Relaxed structures: CsGeClBr2

Superlattices of CsGeClBr2 and CsSnClBr2 were built with (001) interfaces. Each has n planes of Ge and then n of Sn, and n was varied. Indices refer to the conventional cell of the ordered crystal (Cm). On the tetragonal axes of the simpler crystal in which Cl and Ge aren't told apart, (001) is of the type {001}. Each stands free: its atoms and lattice relaxed, so the two kinds of layer share one in-plane lattice. The two pure crystals are given unstrained, in the same structure.

Cs2SnGeCl2Br4 (Cm), 2 + 2 superlattice, relaxed in PBEsol (VASP) (doubtful: differences from other cells or methods may come from unequal k-meshes, smearings or other settings):
{"group": "Cm", "cell": {"a": 8.142, "b": 8.042, "c": 21.714, "beta": 90.23}, "sites": [["Br", "4b", 0.2576, 0.2487, 0.3767], ["Br", "4b", 0.2619, 0.2459, 0.1222], ["Br", "4b", 0.265, 0.2376, 0.6299], ["Br", "4b", 0.2709, 0.2361, 0.8741], ["Cl", "2a", 0.0201, 0.5, 0.0017], ["Cl", "2a", 0.4815, 0, 0.5153], ["Cl", "2a", 0.4971, 0, 0.7589], ["Cl", "2a", 0.4989, 0, 0.2583], ["Cs", "2a", 0.0001, 0, 0.9963], ["Cs", "2a", 0.0073, 0, 0.7538], ["Cs", "2a", 0.0185, 0, 0.5064], ["Cs", "2a", 0.0224, 0, 0.2488], ["Ge", "2a", 0.4764, 0, 0.6256], ["Ge", "2a", 0.4851, 0, 0.8689], ["Sn", "2a", 0.0067, 0.5, 0.3771], ["Sn", "2a", 0.0146, 0.5, 0.1205]]}

CsSnClBr2 (Amm2), unstable to distortion according to a learned potential, relaxed in PBEsol (VASP):
{"group": "Amm2", "cell": {"a": 5.482, "b": 8.158, "c": 8.159}, "sites": [["Br", "4e", 0.5, 0.2499, 0.243], ["Cl", "2a", 0, 0, 0.4941], ["Cs", "2a", 0, 0, 0.9918], ["Sn", "2b", 0.5, 0, 0.4933]]}
